Relaxed structures: Cmcm TaB(010) on Fm-3m ScN(100)

1 cell of TaB(010) on 1 of ScN(100), with [100] along [011]; the film is strained by +1.1% and −2.7% in the plane and +0.6% along its normal. The learned potential PET-MAD placed the film on the substrate, for up to three pairs of terminations. DFT then relaxed up to 6 Å on each side of the interface, with the rest of the substrate held and the rest of the film rigid, and the same atoms of each slab alone.

The interface (6 B, 10 N, 10 Sc and 6 Ta atoms), relaxed in r2SCAN+rVV10:
32
Lattice="3.1844 0 0 0 3.1844 0 0 0 48" pbc="T T F"
N 0 3.183 7.337
Sc 1.592 1.591 7.365
Sc 0.003 0 9.538
N 1.591 1.591 9.522
N 0 0 11.757
Sc 1.592 1.592 11.757
Sc 0 0 14.009
N 1.592 1.592 14.009
N 0 0 16.26
Sc 1.592 1.592 16.26
Sc 0 0 18.512
N 1.592 1.592 18.512
N 0 0 20.764
Sc 1.592 1.592 20.764
Sc 0 0 22.987
N 1.592 1.592 23.003
N 0 0 25.247
Sc 1.593 1.593 25.209
Sc 0 0 27.418
N 1.592 1.593 27.487
Ta 1.592 1.593 29.56
B 0 0 30.27
B 0 1.593 31.366
Ta 1.592 0 32.102
Ta 0 1.593 33.93
B 1.592 0 34.662
B 1.592 1.593 35.711
Ta 0.001 0.001 36.448
Ta 1.592 1.592 38.254
B 3.184 0.002 39.015
B 0 1.592 39.987
Ta 1.592 3.183 40.767

The strained slab of Cmcm TaB(010) alone (6 B and 6 Ta atoms), relaxed in r2SCAN+rVV10:
12
Lattice="3.1844 0 0 0 3.1844 0 0 0 25.6" pbc="T T F"
Ta 1.592 1.595 7.174
B 0 0.003 7.94
B 0 1.595 8.915
Ta 1.592 0.003 9.696
Ta 0 1.595 11.55
B 1.592 0.003 12.277
B 1.593 1.595 13.326
Ta 0.001 0.004 14.062
Ta 1.593 1.594 15.869
B 3.184 0.004 16.63
B 0.001 1.594 17.602
Ta 1.592 0.001 18.382

The interface (6 B, 10 N, 10 Sc and 6 Ta atoms), relaxed in r2SCAN+rVV10:
32
Lattice="3.1844 0 0 0 3.1844 0 0 0 48" pbc="T T F"
Sc 1.592 1.591 7.184
N 0 3.183 7.157
N 1.591 1.591 9.341
Sc 0.003 0 9.357
N 0 0 11.576
Sc 1.592 1.592 11.576
Sc 0 0 13.828
N 1.592 1.592 13.828
N 0 0 16.08
Sc 1.592 1.592 16.08
Sc 0 0 18.331
N 1.592 1.592 18.331
N 0 0 20.583
Sc 1.592 1.592 20.583
N 1.593 1.592 22.822
Sc 0.001 3.184 22.813
Sc 1.593 1.592 25.048
N 0.001 0 25.05
Sc 0.001 0 27.246
N 1.593 1.592 27.323
B 0.001 0 29.55
Ta 1.593 1.592 29.485
Ta 0.002 0 31.779
B 1.594 1.593 32.5
B 1.594 0 33.563
Ta 0.002 1.592 34.306
Ta 1.594 0 36.128
B 0.002 1.592 36.846
B 0.003 0 37.94
Ta 1.595 1.591 38.622
Ta 0.004 3.184 40.525
B 1.597 1.592 40.908

The strained slab of Cmcm TaB(010) alone (6 B and 6 Ta atoms), relaxed in r2SCAN+rVV10:
12
Lattice="3.1844 0 0 0 3.1844 0 0 0 25.6" pbc="T T F"
B 0.004 0.002 7.025
Ta 1.596 1.594 7.467
Ta 0.004 0.002 9.391
B 1.596 1.594 10.057
B 1.596 0.002 11.176
Ta 0.004 1.594 11.902
Ta 1.596 0.002 13.711
B 0.004 1.594 14.429
B 0.004 0.002 15.523
Ta 1.597 1.593 16.205
Ta 0.006 0.001 18.107
B 1.599 1.593 18.491
